Relaxed crystal structures

RbCuSe (Cmcm), relaxed in HSE06:
{"group": "Cmcm", "cell": {"a": 6.984, "b": 8.472, "c": 6.438}, "sites": [["Cu", "4a", 0, 0, 0], ["Se", "4c", 0, 0.1901, 0.25], ["Rb", "4c", 0, 0.635, 0.25]]}

Rb3Cu3Sb2 (R-3m), no spin, relaxed in HSE06:
{"group": "R-3m", "cell": {"a": 6.357, "c": 22.07}, "sites": [["Cu", "9e", 0.5, 0, 0], ["Sb", "6c", 0, 0, 0.2544], ["Rb", "6c", 0, 0, 0.0864], ["Rb", "3b", 0, 0, 0.5]]}

Rb3Cu3Sb2 (R-3m), relaxed in HSE06:
{"group": "R-3m", "cell": {"a": 6.357, "c": 22.07}, "sites": [["Cu", "9e", 0.5, 0, 0], ["Sb", "6c", 0, 0, 0.2544], ["Rb", "6c", 0, 0, 0.0864], ["Rb", "3b", 0, 0, 0.5]]}

CsCuSe (Cmcm), relaxed in PBEsol:
{"group": "Cmcm", "cell": {"a": 5.445, "b": 15.266, "c": 5.088}, "sites": [["Cu", "4a", 0, 0, 0], ["Se", "4c", 0, 0.1222, 0.25], ["Cs", "4c", 0, 0.3574, 0.25]]}

CsCu3Se2 (P-3m1), relaxed in HSE06:
{"group": "P-3m1", "cell": {"a": 5.553, "c": 7.07}, "sites": [["Cs", "1b", 0, 0, 0.5], ["Cu", "3e", 0.5, 0, 0], ["Se", "2d", "1/3", "2/3", 0.2324]]}
